Relaxed structures from a DFT study of Y in place of Hf at the 180° domain wall on (110) in polar orthorhombic (Pca21) Hf0.5Zr0.5O2

They can include metastable forms and reference structures, such as a clean host or a free molecule. Learned potentials proposed many of the starting structures, and made any amorphous part.

The defect with the wall at one place (Hf35O144YZr36, charge -1), relaxed in r2SCAN+rVV10:
216
Lattice="10.1258 0 0 5.0629 7.2776 0 0.0004 -2.2373 32.5797" pbc="T T T"
O 2.264 2.01 0.039
O 7.327 2.01 0.039
Zr 7.714 3.937 0.719
Zr 12.777 3.937 0.719
Zr 2.465 0.149 0.831
Zr 7.528 0.149 0.832
O 4.628 2.898 1.023
O 9.691 2.897 1.023
O 6.355 5.626 1.013
O 11.418 5.626 1.013
O 8.896 5.66 1.111
O 13.959 5.661 1.111
O 3.802 0.579 2.445
O 8.864 0.579 2.445
O 7.038 3.27 2.516
O 12.101 3.271 2.517
O 1.259 0.605 2.629
O 6.322 0.605 2.629
Hf 5.082 6.091 2.742
Hf 10.145 6.091 2.742
Hf 5.11 2.312 2.895
Hf 10.172 2.312 2.895
O 4.479 4.251 3.392
O 9.541 4.251 3.392
O 6.97 5.748 3.746
O 12.033 5.748 3.747
Zr 2.568 0.454 4.324
Zr 7.631 0.453 4.325
Zr 7.643 3.968 4.449
Zr 12.706 3.968 4.449
O 3.846 2.122 4.614
O 8.909 2.121 4.615
O 9.481 6.65 4.646
O 14.544 6.651 4.646
O 6.364 2.247 4.706
O 11.427 2.247 4.706
O 1.876 -0.15 6.127
O 6.939 -0.15 6.129
O 3.851 4.308 6.111
O 8.914 4.307 6.112
O 6.366 4.421 6.223
O 11.429 4.422 6.224
Hf 5.1 2.587 6.373
Hf 10.163 2.587 6.374
Hf 5.099 6.097 6.5
Hf 10.163 6.098 6.5
O 4.423 0.767 6.977
O 9.487 0.768 6.98
O 6.944 2.267 7.405
O 12.009 2.267 7.402
Zr 7.633 4.234 7.959
Zr 12.695 4.234 7.96
Zr 2.568 0.476 8.081
Zr 7.631 0.478 8.084
O 8.904 5.915 8.21
O 13.967 5.917 8.21
O 4.416 3.149 8.289
O 9.479 3.15 8.289
O 6.355 6.037 8.321
O 11.418 6.04 8.324
O 3.849 0.805 9.731
O 8.907 0.811 9.737
O 1.298 0.935 9.846
O 6.932 3.644 9.761
O 11.994 3.647 9.759
O 6.363 0.932 9.854
Hf 5.099 6.373 10.002
Hf 10.164 6.372 10.008
Hf 5.097 2.605 10.135
Hf 10.158 2.606 10.138
O 4.416 4.561 10.597
O 9.478 4.561 10.601
O 6.943 6.059 11.021
O 12.007 6.061 11.031
Zr 2.568 0.748 11.585
Zr 7.624 0.742 11.6
Zr 7.626 4.26 11.712
Zr 12.693 4.261 11.716
O 3.841 2.421 11.834
O 8.9 2.425 11.844
O 4.419 -0.335 11.925
O 9.472 -0.334 11.916
O 11.415 2.552 11.946
O 6.354 2.537 11.953
O 1.867 0.176 13.377
O 6.916 0.163 13.412
O 3.853 4.568 13.356
O 8.909 4.598 13.368
O 6.363 4.714 13.429
O 11.427 4.739 13.453
Hf 5.115 2.878 13.649
Hf 10.177 2.884 13.648
Hf 0.037 -0.892 13.753
Hf 5.095 -0.883 13.777
O 4.434 1.082 14.272
O 9.511 1.086 14.269
O 6.993 2.579 14.643
O 12.063 2.582 14.61
Zr 7.626 4.533 15.193
Zr 12.689 4.526 15.202
Zr 2.538 0.758 15.344
O 8.827 -1.045 15.355
Zr 7.613 0.754 15.366
O 1.306 -1.01 15.513
O 3.814 -1.041 15.458
O 6.306 -1.012 15.64
O 4.52 3.537 15.574
O 9.584 3.534 15.56
O 6.323 1.171 16.984
O 11.438 1.241 16.968
O 12.19 3.886 17.048
O 3.826 1.196 17.072
O 8.841 1.275 17.079
O 7.068 3.942 17.057
Y 10.088 -0.652 17.258
Hf 4.986 -0.591 17.263
Hf 5.132 2.871 17.416
Hf 10.225 2.88 17.392
O 9.836 4.815 18.015
O 2.862 -0.877 18.135
O 7.813 -0.886 18.169
O 4.686 4.702 18.157
Zr 2.506 1.041 18.839
Zr 7.577 1.05 18.814
Zr 7.766 4.54 18.943
Zr 12.816 4.537 18.943
O 8.938 2.749 19.146
O 5.53 0.06 19.151
O 10.711 0.105 19.241
O 3.858 2.659 19.183
O 6.402 2.776 19.22
O 11.455 2.799 19.233
O 8.243 0.398 20.645
O 6.429 4.974 20.572
O 11.481 4.994 20.59
O 3.163 0.373 20.672
Hf 5.135 3.223 20.839
O 8.967 5.011 20.75
O 14.026 5.013 20.777
Hf 10.21 3.221 20.86
Hf 5.106 -0.552 21.015
Hf 10.181 -0.551 21.02
O 5.741 1.389 21.532
O 10.792 1.4 21.587
O 3.251 2.883 21.891
O 8.319 2.887 21.881
Zr 7.656 4.864 22.432
Zr 12.717 4.872 22.44
Zr 2.58 1.102 22.564
Zr 7.645 1.104 22.555
O 1.312 -0.753 22.758
O 6.376 -0.739 22.754
O 5.808 3.781 22.775
O 10.866 3.797 22.787
O 3.862 -0.632 22.851
O 8.915 -0.616 22.855
O 6.391 1.443 24.256
O 11.454 1.442 24.267
O 8.343 4.257 24.263
O 13.411 4.26 24.265
O 3.874 1.554 24.356
O 8.935 1.558 24.357
Hf 5.134 -0.274 24.487
Hf 10.193 -0.272 24.488
Hf 5.133 3.235 24.611
Hf 10.195 3.234 24.618
O 5.795 5.184 25.127
O 10.86 5.185 25.13
O 3.285 -0.588 25.545
O 8.348 -0.587 25.548
Zr 2.606 1.372 26.075
Zr 7.668 1.373 26.074
Zr 7.665 4.889 26.185
Zr 12.731 4.888 26.188
O 6.386 3.049 26.348
O 5.818 0.294 26.433
O 10.882 0.291 26.434
O 11.449 3.049 26.353
O 3.871 3.158 26.457
O 8.934 3.161 26.458
O 3.303 0.767 27.919
O 8.367 0.769 27.918
O 6.399 5.221 27.869
O 11.462 5.223 27.869
O 8.947 5.351 27.949
O 14.01 5.35 27.95
Hf 5.131 3.511 28.114
Hf 10.195 3.512 28.115
Hf 5.146 -0.261 28.253
Hf 10.209 -0.261 28.254
O 5.792 1.71 28.779
O 10.854 1.71 28.781
O 8.308 3.207 29.128
O 13.371 3.207 29.128
Zr 7.675 5.156 29.674
Zr 12.737 5.156 29.675
Zr 2.64 1.385 29.824
Zr 7.703 1.385 29.823
O 1.382 -0.411 29.939
O 6.445 -0.411 29.938
O 5.721 4.157 30.043
O 10.784 4.157 30.044
O 3.932 -0.393 30.137
O 8.994 -0.392 30.137
O 3.904 1.81 31.458
O 8.967 1.81 31.458
O 8.156 4.514 31.535
O 13.218 4.514 31.535
O 6.415 1.856 31.561
O 11.478 1.856 31.561
Hf 5.266 0.053 31.729
Hf 10.329 0.053 31.73
Hf 5.066 3.533 31.856
Hf 10.129 3.533 31.857
O 0.37 -1.82 32.484
O 5.433 -1.82 32.485

The defect with the wall at one place (Hf35O144YZr36, charge -1), relaxed in r2SCAN+rVV10:
216
Lattice="10.1258 0 0 5.0629 7.2776 0 0.0004 -2.2373 32.5797" pbc="T T T"
O 2.262 2.01 0.039
O 7.325 2.01 0.039
Zr 7.712 3.937 0.72
Zr 12.775 3.937 0.72
Zr 2.462 0.149 0.832
Zr 7.525 0.149 0.832
O 4.626 2.898 1.023
O 9.689 2.898 1.024
O 6.352 5.625 1.014
O 11.415 5.625 1.014
O 8.893 5.661 1.112
O 13.956 5.661 1.111
O 3.798 0.58 2.446
O 8.861 0.58 2.446
O 7.035 3.27 2.517
O 12.098 3.27 2.517
O 1.255 0.605 2.63
O 6.318 0.605 2.631
Hf 5.079 6.091 2.743
Hf 10.142 6.091 2.743
Hf 5.106 2.312 2.896
Hf 10.169 2.312 2.896
O 4.475 4.251 3.393
O 9.538 4.25 3.393
O 6.966 5.747 3.747
O 12.029 5.747 3.748
Zr 2.564 0.453 4.326
Zr 7.627 0.453 4.326
Zr 7.639 3.968 4.451
Zr 12.701 3.968 4.451
O 3.842 2.122 4.615
O 8.905 2.121 4.616
O 9.476 6.65 4.647
O 14.539 6.651 4.647
O 6.359 2.247 4.707
O 11.422 2.247 4.707
O 1.87 -0.151 6.128
O 6.934 -0.15 6.13
O 3.846 4.308 6.113
O 8.908 4.307 6.114
O 6.361 4.421 6.225
O 11.423 4.422 6.226
Hf 5.094 2.587 6.375
Hf 10.158 2.587 6.376
Hf 5.094 6.097 6.501
Hf 10.157 6.097 6.502
O 4.417 0.767 6.978
O 9.481 0.767 6.98
O 6.938 2.267 7.407
O 12.003 2.267 7.405
Zr 7.626 4.234 7.963
Zr 12.688 4.234 7.963
Zr 2.562 0.476 8.082
Zr 7.624 0.477 8.086
O 8.897 5.915 8.211
O 13.96 5.916 8.211
O 4.41 3.148 8.29
O 9.474 3.15 8.291
O 6.349 6.038 8.323
O 11.412 6.039 8.326
O 3.843 0.805 9.73
O 8.902 0.81 9.736
O 6.924 3.644 9.764
O 11.986 3.646 9.761
O 1.291 0.933 9.852
O 6.356 0.931 9.857
Hf 5.09 6.372 10.004
Hf 10.154 6.37 10.009
Hf 5.09 2.606 10.136
Hf 10.15 2.607 10.14
O 4.403 4.559 10.598
O 9.464 4.559 10.602
O 6.926 6.054 11.03
O 11.992 6.055 11.035
Zr 2.562 0.747 11.588
Zr 7.617 0.743 11.6
Zr 7.617 4.263 11.72
Zr 12.685 4.264 11.721
O 3.831 2.422 11.835
O 8.89 2.427 11.844
O 4.405 -0.344 11.923
O 9.458 -0.344 11.915
O 6.343 2.547 11.958
O 11.405 2.56 11.955
O 1.851 0.184 13.37
O 6.9 0.173 13.395
O 3.841 4.565 13.364
O 8.896 4.598 13.377
O 6.352 4.708 13.465
O 11.419 4.73 13.485
Hf 5.094 2.875 13.649
Hf 10.157 2.883 13.65
Hf 5.086 -0.883 13.781
Hf 10.156 -0.89 13.755
O 4.399 1.068 14.244
O 9.474 1.076 14.241
O 6.937 2.575 14.678
O 12.004 2.57 14.655
Zr 7.616 4.532 15.23
Zr 12.675 4.521 15.23
Zr 2.55 0.765 15.352
Zr 7.619 0.769 15.363
O 13.912 6.209 15.383
O 1.333 -0.966 15.497
O 8.906 6.211 15.498
O 6.342 -0.956 15.601
O 4.415 3.459 15.579
O 9.495 3.481 15.564
O 3.838 1.096 17.02
O 8.846 1.206 17.012
O 6.337 1.214 17.102
O 11.447 1.274 17.087
O 11.982 3.93 17.057
O 6.892 3.953 17.065
Y 10.155 -0.663 17.271
Hf 5.098 -0.621 17.29
Hf 5.061 2.873 17.437
Hf 10.135 2.88 17.414
O 9.516 4.848 17.939
O 4.372 4.735 18.021
O 2.069 -0.917 18.313
O 7.006 -0.922 18.281
Zr 2.55 1.017 18.834
Zr 7.618 1.03 18.84
Zr 7.601 4.531 18.992
Zr 12.648 4.514 18.98
O 8.843 2.752 19.129
O 4.561 0.044 19.213
O 3.771 2.679 19.16
O 9.523 0.083 19.295
O 6.29 2.759 19.294
O 11.346 2.759 19.296
O 6.326 4.968 20.629
O 11.39 4.967 20.641
O 2.07 0.395 20.718
O 7.121 0.409 20.724
O 8.882 5.017 20.734
O 13.939 5.001 20.751
Hf 4.959 3.205 20.891
Hf 10.032 3.205 20.899
Hf 5.17 -0.581 21.028
Hf 10.222 -0.581 21.03
O 4.783 1.339 21.678
O 9.879 1.348 21.712
O 7.971 2.932 21.797
O 13.013 2.929 21.813
Zr 7.582 4.861 22.457
Zr 12.64 4.86 22.462
Zr 2.699 1.065 22.577
Zr 7.773 1.072 22.58
O 3.88 -0.736 22.78
O 8.94 -0.731 22.78
O 5.608 3.814 22.78
O 10.659 3.831 22.788
O 1.342 -0.702 22.887
O 6.402 -0.693 22.878
O 6.44 1.501 24.216
O 11.502 1.503 24.221
O 8.25 4.191 24.277
O 13.32 4.194 24.279
O 3.917 1.528 24.392
O 8.979 1.529 24.399
Hf 5.152 -0.261 24.489
Hf 10.215 -0.26 24.492
Hf 5.125 3.236 24.642
Hf 10.187 3.236 24.645
O 5.743 5.176 25.168
O 10.809 5.178 25.168
O 3.259 -0.598 25.512
O 8.321 -0.597 25.513
Zr 2.607 1.379 26.072
Zr 7.668 1.379 26.075
Zr 7.655 4.889 26.187
Zr 12.72 4.888 26.189
O 5.815 0.305 26.417
O 10.881 0.302 26.418
O 6.385 3.042 26.381
O 11.448 3.043 26.384
O 3.867 3.157 26.468
O 8.929 3.161 26.468
O 3.297 0.761 27.913
O 8.361 0.762 27.913
O 6.395 5.231 27.875
O 11.459 5.233 27.875
O 8.944 5.353 27.948
O 14.007 5.353 27.948
Hf 5.13 3.514 28.119
Hf 10.194 3.515 28.119
Hf 5.146 -0.259 28.251
Hf 10.209 -0.259 28.252
O 5.782 1.706 28.784
O 10.844 1.706 28.785
O 8.302 3.207 29.13
O 13.364 3.207 29.129
Zr 7.674 5.159 29.674
Zr 12.737 5.159 29.675
Zr 2.637 1.385 29.823
Zr 7.701 1.385 29.823
O 1.381 -0.411 29.941
O 6.444 -0.41 29.94
O 5.719 4.157 30.046
O 10.782 4.158 30.046
O 3.933 -0.391 30.133
O 8.996 -0.391 30.133
O 3.902 1.81 31.458
O 8.965 1.81 31.459
O 8.155 4.516 31.536
O 13.218 4.516 31.536
O 6.413 1.857 31.561
O 11.476 1.857 31.561
Hf 5.265 0.054 31.729
Hf 10.328 0.053 31.73
Hf 5.063 3.533 31.858
Hf 10.126 3.533 31.858
O 0.369 -1.82 32.485
O 5.432 -1.82 32.486
